Relaxed structures from a DFT study of the aqueous oxidation of the Si-H bond of Si(SiH3)3-H (a cluster model of silicon) by H2O2 with HF; 3 further explicit waters, its parts already together, one-step oxidation

They can include metastable forms and fragments. Learned potentials proposed many of the starting structures.

The reactants' complex (1 F, 19 H, 5 O and 4 Si atoms, singlet), relaxed in B3LYP-D4 in a continuum of water:
29
pbc="F F F"
Si -0.117 2.27 -1.8
Si -0.381 -0.013 -1.332
Si 1.412 -1.222 -2.241
Si -2.412 -0.789 -2.212
H -0.413 -0.191 0.142
O -1.339 -0.117 2.889
O -2.587 -0.106 2.175
F 2.298 -1.519 1.162
O 2.509 0.874 1.115
O -0.156 -2.328 2.037
O 0.271 1.974 2.04
H -0.144 2.493 -3.27
H 1.184 2.764 -1.277
H -1.209 3.07 -1.185
H 1.375 -2.645 -1.812
H 2.716 -0.631 -1.844
H 1.319 -1.181 -3.725
H -2.44 -0.593 -3.686
H -2.593 -2.237 -1.928
H -3.557 -0.049 -1.619
H -0.901 -0.968 2.579
H -2.373 0.397 1.367
H 2.38 -0.491 1.123
H 2.641 1.199 0.21
H 1.67 1.309 1.448
H -0.007 -2.972 2.745
H 0.741 -2.076 1.723
H 0.43 2.529 2.819
H -0.316 1.248 2.358

The products' complex (1 F, 19 H, 5 O and 4 Si atoms, singlet), relaxed in B3LYP-D4 in a continuum of water:
29
pbc="F F F"
Si -2.186 2.199 1.009
Si -0.897 0.252 1.304
Si -2.297 -1.568 1.817
Si 0.696 0.577 2.998
H -0.51 -0.263 -0.942
O -0.011 -0.066 -0.09
O -1.229 -0.623 -2.357
F 0.907 -0.911 -4.006
O 2.689 -0.474 -2.494
O 2.063 -1.891 -0.274
O 1.825 1.721 -1.168
H -1.314 3.374 0.74
H -2.984 2.469 2.234
H -3.119 2.038 -0.139
H -3.043 -1.287 3.073
H -1.499 -2.81 2.004
H -3.28 -1.802 0.725
H 1.628 1.676 2.626
H 1.49 -0.66 3.223
H 0.008 0.941 4.264
H 1.167 1.169 -0.687
H -1.77 0.118 -2.671
H -0.507 -0.717 -3.02
H 1.716 -0.716 -3.342
H 2.559 -1.107 -1.736
H 1.701 -2.78 -0.405
H 1.279 -1.313 -0.123
H 2.487 0.409 -2.081
H 2.432 2.044 -0.485
